Relaxed surfaces of Al3BC3 (P-3c1)

Miller indices refer to the conventional cell with roughly a = 5.9 Å, c = 15.9 Å. A slab's termination, or an adsorbate's site, needn't be the most stable one. Unless it was free, the lattice is the bulk crystal's, which may come from another functional.

A (11-20) slab (72 Al, 24 B and 72 C atoms), relaxed in r2SCAN:
168
Lattice="10.2215 0 0 0 15.8445 0 0 0 24.8624" pbc="T T F"
Al 8.58 2.051 7.032
C 1.688 3.941 6.985
C 5.111 3.961 6.959
C 8.534 3.981 6.985
Al 1.642 5.871 7.032
Al 1.719 2.022 7.137
Al 5.032 2.061 7.06
Al 5.189 5.861 7.06
Al 8.503 5.901 7.137
C 0.002 1.216 7.743
C 3.406 1.206 7.747
C 6.815 1.507 7.737
C 3.407 6.416 7.737
C 6.815 6.717 7.747
C 10.219 6.706 7.743
B 6.821 0.044 7.95
Al 6.816 3.732 7.881
Al 0 3.961 7.91
Al 3.406 4.19 7.881
B 3.401 7.879 7.95
B 0.009 8.198 7.866
B 6.81 8.184 7.899
B 3.412 15.582 7.899
B 10.212 15.568 7.866
C 0.009 9.591 8.125
C 10.213 14.176 8.125
C 3.399 9.238 8.248
C 6.811 9.556 8.218
C 3.41 14.21 8.218
C 6.822 14.529 8.248
Al 0 11.883 8.311
Al 6.812 11.526 8.369
Al 3.41 12.241 8.369
Al 1.758 9.866 9.033
Al 8.464 13.901 9.033
Al 5.002 9.815 9.135
C 5.111 11.883 9.142
Al 5.219 13.951 9.135
Al 8.581 9.829 9.199
C 1.722 11.889 9.17
C 8.499 11.878 9.17
Al 1.641 13.938 9.199
Al 3.45 1.922 9.739
Al 6.771 6.001 9.739
Al 10.152 1.893 9.786
C 0 3.961 9.85
C 3.407 3.962 9.843
C 6.814 3.96 9.843
Al 0.07 6.03 9.786
Al 6.845 1.913 9.86
Al 3.376 6.009 9.86
C 8.519 1.284 10.759
C 5.108 1.407 10.758
C 1.708 1.548 10.755
Al 1.706 3.717 10.81
Al 5.111 3.961 10.814
Al 8.516 4.205 10.81
C 8.514 6.375 10.755
C 5.113 6.515 10.758
C 1.702 6.639 10.759
B 1.708 8.072 10.936
B 8.513 15.695 10.936
B 1.702 0.126 10.951
B 8.519 7.796 10.951
B 5.109 7.946 10.95
B 5.113 15.821 10.95
C 8.528 9.214 11.14
C 1.7 9.483 11.149
Al 1.706 11.608 11.127
Al 5.111 11.883 11.123
Al 8.516 12.159 11.127
C 8.522 14.284 11.149
C 1.694 14.553 11.14
C 5.112 9.364 11.153
C 5.109 14.402 11.153
Al 6.854 9.861 12.03
Al 3.367 13.906 12.03
Al 10.149 9.852 12.115
C 0 11.883 12.085
C 3.403 11.885 12.093
C 6.818 11.882 12.093
Al 0.072 13.914 12.115
Al 3.447 9.852 12.18
Al 6.774 13.915 12.18
Al 5.039 1.93 12.747
Al 8.558 1.93 12.683
Al 1.664 5.993 12.683
Al 5.183 5.992 12.747
Al 1.744 1.938 12.832
C 1.707 3.96 12.769
C 5.111 3.961 12.778
C 8.514 3.963 12.769
Al 8.478 5.984 12.832
C 3.417 1.292 13.722
C 0.001 1.442 13.709
C 6.81 1.56 13.714
Al 6.817 3.686 13.736
Al 0 3.961 13.739
Al 3.405 4.236 13.736
C 3.411 6.362 13.714
C 10.22 6.48 13.709
C 6.804 6.631 13.722
B 10.22 0.024 13.912
B 6.819 0.15 13.927
B 3.403 7.773 13.927
B 0.002 7.899 13.912
B 6.813 8.048 13.911
B 3.409 15.718 13.911
Al 0 11.883 14.048
C 3.409 9.206 14.103
C 10.219 9.329 14.104
C 6.818 9.47 14.108
Al 6.817 11.639 14.052
Al 3.405 12.128 14.052
C 3.403 14.297 14.108
C 0.002 14.437 14.104
C 6.813 14.561 14.103
Al 1.735 9.835 15.002
C 1.703 11.882 15.02
C 5.111 11.883 15.013
C 8.518 11.884 15.02
Al 8.487 13.932 15.002
Al 5.041 9.815 15.076
Al 8.561 9.844 15.123
Al 1.66 13.923 15.123
Al 5.18 13.952 15.076
Al 3.47 1.906 15.663
Al 10.113 1.893 15.728
C 0 3.961 15.72
C 3.388 3.955 15.692
C 6.833 3.967 15.692
Al 0.108 6.029 15.728
Al 6.752 6.016 15.663
Al 6.868 1.943 15.829
Al 3.353 5.979 15.829
Al 1.701 3.604 16.494
Al 8.52 4.319 16.494
C 8.51 1.315 16.614
C 1.701 1.634 16.644
Al 5.111 3.961 16.551
C 8.521 6.288 16.644
C 1.711 6.607 16.614
C 5.119 1.669 16.737
C 5.102 6.253 16.737
B 1.71 7.966 16.913
B 8.512 15.801 16.913
B 1.699 0.262 16.963
B 5.12 0.276 16.997
B 5.102 7.646 16.997
B 8.522 7.66 16.963
Al 1.705 11.655 16.981
Al 5.111 11.883 16.952
Al 8.517 12.112 16.981
C 5.113 9.138 17.12
C 8.517 9.128 17.116
C 1.704 9.429 17.126
C 8.517 14.338 17.126
C 1.704 14.639 17.116
C 5.109 14.628 17.12
Al 6.829 9.944 17.726
Al 3.392 13.823 17.726
Al 3.469 9.974 17.83
Al 10.143 9.983 17.803
Al 0.078 13.784 17.803
Al 6.752 13.793 17.83
C 0 11.883 17.904
C 3.423 11.903 17.877
C 6.799 11.863 17.877

A (10-10) slab (54 Al, 18 B and 54 C atoms), relaxed in r2SCAN:
126
Lattice="5.9014 0 0 0 15.8445 0 0 0 27.6158" pbc="T T F"
B 5.868 0.225 6.899
B 0.034 8.147 6.899
C 0.12 1.662 6.984
C 2.017 3.986 7.026
C 0.136 6.736 7.023
C 5.781 9.585 6.984
C 3.885 11.908 7.026
C 5.765 14.658 7.023
Al 0.1 3.62 7.08
Al 1.809 5.874 7.135
Al 5.801 11.542 7.08
Al 4.092 13.796 7.135
Al 2.028 2.076 7.206
Al 3.873 9.998 7.206
Al 5.057 6.02 8.554
Al 0.844 13.943 8.554
C 3.063 1.316 8.682
Al 4.983 1.914 8.744
C 4.97 3.977 8.685
Al 3.036 4.208 8.714
C 3.042 6.381 8.682
B 2.936 7.805 8.659
C 2.838 9.238 8.682
Al 0.918 9.837 8.744
C 0.932 11.899 8.685
Al 2.865 12.13 8.714
C 2.859 14.304 8.682
B 2.965 15.728 8.659
Al 1.993 1.953 10.328
Al 3.908 9.875 10.328
C 0.084 1.315 10.395
C 2.034 3.971 10.409
Al 0.061 4.211 10.391
C 0.067 6.373 10.41
B 5.892 7.804 10.395
C 5.818 9.238 10.395
C 3.867 11.893 10.409
Al 5.84 12.134 10.391
C 5.834 14.295 10.41
B 0.009 15.726 10.395
Al 2.075 5.991 10.485
Al 3.826 13.914 10.485
B 2.952 0.146 12.103
C 3.025 1.572 12.089
Al 5.058 1.945 12.059
Al 3.017 3.715 12.105
C 4.981 3.966 12.097
Al 4.923 5.985 12.147
C 3.022 6.634 12.12
B 2.95 8.068 12.103
C 2.877 9.494 12.089
Al 0.844 9.868 12.059
Al 2.885 11.637 12.105
C 0.92 11.888 12.097
Al 0.978 13.907 12.147
C 2.88 14.556 12.12
Al 2.026 5.98 13.743
Al 3.875 13.903 13.743
B 0 0 13.808
C 0.067 1.435 13.801
Al 0.063 3.961 13.808
C 2.035 3.961 13.808
C 0.067 6.487 13.815
B 0 7.922 13.808
C 5.834 9.358 13.801
C 3.866 11.883 13.808
Al 5.838 11.883 13.808
C 5.834 14.409 13.815
Al 2.026 1.942 13.872
Al 3.875 9.864 13.872
C 3.022 1.288 15.496
Al 4.923 1.937 15.469
C 4.981 3.956 15.519
Al 3.017 4.208 15.51
C 3.025 6.351 15.526
B 2.952 7.776 15.513
C 2.88 9.211 15.496
Al 0.978 9.86 15.469
C 0.92 11.878 15.519
Al 2.885 12.13 15.51
C 2.877 14.273 15.526
B 2.95 15.698 15.513
Al 5.058 5.977 15.557
Al 0.844 13.899 15.557
Al 2.075 1.931 17.131
Al 3.826 9.853 17.131
B 5.892 0.119 17.22
C 0.067 1.549 17.206
Al 0.061 3.711 17.225
C 2.034 3.951 17.206
C 0.084 6.607 17.221
B 0.009 8.041 17.22
C 5.834 9.472 17.206
Al 5.84 11.633 17.225
C 3.867 11.873 17.206
C 5.818 14.529 17.221
Al 1.993 5.969 17.288
Al 3.908 13.892 17.288
C 3.042 1.541 18.934
Al 3.036 3.715 18.901
C 4.97 3.945 18.931
Al 4.983 6.008 18.872
C 3.063 6.606 18.934
C 2.859 9.463 18.934
Al 2.865 11.637 18.901
C 0.932 11.868 18.931
Al 0.918 13.93 18.872
C 2.838 14.528 18.934
B 2.936 0.117 18.957
B 2.965 8.039 18.957
Al 5.057 1.902 19.062
Al 0.844 9.824 19.062
Al 2.028 5.847 20.409
Al 3.873 13.769 20.409
Al 1.809 2.048 20.48
Al 0.1 4.303 20.535
Al 4.092 9.97 20.48
Al 5.801 12.225 20.535
C 0.136 1.186 20.592
C 2.017 3.936 20.59
C 0.12 6.26 20.632
C 5.765 9.109 20.592
C 3.885 11.858 20.59
C 5.781 14.182 20.632
B 5.868 7.698 20.717
B 0.034 15.62 20.717

A (0001) slab (18 Al, 6 B and 18 C atoms), relaxed in r2SCAN with the first 15 atoms held:
42
Lattice="5.9014 0 0 -2.9507 5.1107 0 0 0 27.9868" pbc="T T F"
Al 2.951 1.704 12.621
Al 0 0 12.863
C 3.931 0 12.863
C 0.985 1.706 12.863
C -1.966 3.404 12.863
Al 0 3.407 13.105
Al 3.938 0.073 14.882
Al 1.045 1.664 14.882
Al 3.869 3.374 14.882
C 0 3.407 15.263
C 0 0 15.387
C 2.951 1.704 15.52
B 0 3.407 16.692
B 0 0 16.824
B 2.951 1.704 16.956
Al 1.968 0.008 7.222
Al 4.911 1.7 7.222
Al 1.974 3.403 7.222
C 0 3.407 7.293
C 0 0 7.373
C 2.951 1.704 7.457
B 0 3.407 8.78
B 0 0 8.866
B 2.951 1.704 8.954
C 0 3.407 10.21
C 0 0 10.298
C 2.951 1.704 10.386
Al 0.92 1.735 10.858
Al -1.908 3.447 10.858
Al 0.989 5.04 10.858
C 0 3.407 18.119
C 0 0 18.243
C 2.951 1.704 18.377
Al -0.934 1.724 18.831
Al 1.925 3.44 18.831
Al -0.991 5.057 18.831
C -0.96 1.714 20.851
Al 2.951 1.704 20.856
C 1.947 3.422 20.851
C -0.986 5.086 20.851
Al 0 0 21.033
Al 0 3.407 21.114

A (11-21) slab (72 Al, 24 B and 72 C atoms), relaxed in r2SCAN with the first 74 atoms held:
168
Lattice="10.2215 0 0 5.1107 16.1169 0 0 0 26.025" pbc="T T F"
Al 10.221 10.602 10.825
Al 3.447 0.48 10.878
Al 10.148 0.469 10.935
Al 13.629 10.84 10.869
Al 6.848 0.456 11.002
C 3.404 2.454 11.307
C 6.817 2.454 11.307
C 10.221 2.453 11.311
C 13.629 12.961 11.264
C 10.221 13.084 11.287
C 6.814 13.214 11.311
Al 5.038 8.436 11.425
Al 11.959 8.449 11.358
Al 8.557 8.426 11.483
B 13.629 14.367 11.526
B 10.221 14.496 11.55
Al 6.775 4.45 11.617
B 6.814 14.626 11.574
Al 3.374 4.427 11.742
Al 10.295 4.44 11.675
C 5.111 10.423 11.789
C 8.515 10.422 11.793
C 11.928 10.422 11.793
C 13.629 15.778 11.789
C 10.221 15.909 11.813
C 6.814 16.031 11.836
Al 8.484 12.419 12.097
Al 1.704 2.036 12.231
Al 5.184 12.407 12.165
Al 11.885 12.396 12.222
Al 5.111 2.274 12.275
Al 8.518 2.511 12.319
C 8.518 4.633 12.714
C 5.111 4.755 12.737
C 1.704 4.886 12.762
B 8.518 6.038 12.976
B 5.111 6.168 13
B 11.925 6.297 13.024
C 8.518 7.45 13.239
C 5.111 7.58 13.263
C 11.925 7.703 13.286
Al 11.925 9.824 13.681
Al 5.111 10.062 13.726
Al 8.518 10.3 13.77
Al 10.148 16.046 13.836
Al 13.668 16.056 13.779
Al 6.848 16.033 13.903
C 1.706 1.914 14.208
C 5.111 1.913 14.212
C 8.515 1.914 14.208
C 8.518 12.421 14.165
C 5.111 12.544 14.188
C 11.925 12.674 14.212
Al 6.848 7.908 14.259
Al 10.148 7.896 14.326
Al 3.447 7.885 14.383
B 8.518 13.827 14.427
Al 1.664 3.91 14.518
B 5.111 13.956 14.451
B 11.925 14.086 14.475
Al 5.184 3.899 14.575
Al 8.484 3.887 14.643
C 3.404 9.882 14.694
C 6.817 9.882 14.694
C 10.221 9.882 14.689
C 8.518 15.238 14.689
C 5.111 15.368 14.714
C 11.925 15.491 14.737
Al 13.595 11.879 14.998
Al 6.814 1.496 15.132
Al 6.775 11.856 15.123
Al 10.295 11.866 15.066
Al 10.221 1.733 15.176
Al 3.407 1.971 15.22
B 12.083 7.771 7.026
C 11.641 9.147 7.285
C 2.487 6.61 7.493
Al 11.876 10.952 7.928
Al 5.094 11.462 8.238
Al 8.531 11.599 8.178
Al 1.714 1.149 8.293
Al 5.052 1.122 8.26
Al 8.635 1.115 8.287
C 1.747 3.036 8.388
C 5.085 13.416 8.408
C 8.505 13.498 8.405
C 11.91 13.67 8.394
C 5.125 2.993 8.486
C 8.564 3 8.517
Al 1.896 5.056 8.472
Al 10.091 9.049 8.458
B 5.109 14.833 8.511
B 8.513 14.902 8.51
Al 2.963 8.712 8.592
Al 7.424 9.035 8.569
B 11.937 15.067 8.568
C 10.264 0.149 8.797
C 3.402 0.207 8.795
C 6.838 0.402 8.836
C 6.841 10.935 8.831
C 13.618 10.852 8.841
Al 5.156 4.839 8.9
Al 8.487 4.84 8.947
C 10.187 11.048 8.911
Al 13.504 12.999 9.209
Al 6.834 2.631 9.341
Al 10.313 13.051 9.286
Al 3.384 3.074 9.431
Al 10.329 3.115 9.397
Al 6.8 13.086 9.356
C 10.266 5.283 9.738
C 6.816 5.47 9.775
C 3.468 5.144 9.878
B 3.381 6.564 10.023
B 10.262 6.7 10.009
B 6.815 6.878 10.062
C 10.216 8.115 10.313
C 3.393 7.971 10.369
C 6.818 8.268 10.361
Al 6.798 10.383 10.805
C 3.399 4.084 15.609
C 10.232 4.235 15.634
C 6.81 4.352 15.642
B 3.419 5.474 15.931
B 6.815 5.777 15.889
B 10.2 5.634 15.956
C 6.821 7.185 16.098
C 3.453 6.885 16.238
C 10.179 7.041 16.289
Al 6.806 9.255 16.566
Al 10.15 9.262 16.606
Al 3.439 9.653 16.673
Al 5.002 15.417 16.745
Al 8.574 15.446 16.683
Al 11.987 15.485 16.845
C 3.37 1.335 17.069
C 10.242 1.347 17.102
C 6.84 1.392 17.087
Al 11.991 7.493 17.055
C 13.635 11.916 17.13
C 6.82 12.164 17.178
C 10.208 12.235 17.183
Al 6.756 3.364 17.393
Al 5.157 7.358 17.382
B 13.625 13.369 17.397
Al 10.491 3.371 17.525
Al 8.381 7.387 17.461
C 11.9 9.341 17.471
B 6.812 13.593 17.473
B 10.23 13.684 17.53
Al 3.189 3.297 17.588
C 5.124 9.321 17.555
C 8.487 9.36 17.559
C 13.617 14.761 17.562
C 6.81 14.995 17.592
Al 5.194 11.196 17.747
Al 11.838 11.242 17.678
Al 8.521 11.25 17.665
C 10.234 15.094 17.705
Al 1.701 0.801 17.774
Al 5.093 1.173 17.922
Al 8.549 1.518 17.937
C 8.629 3.422 18.506
C 5.004 3.308 18.558
C 6.051 5.965 18.65
C 7.461 5.994 18.688
B 5.394 4.618 18.861
B 8.166 4.686 18.868
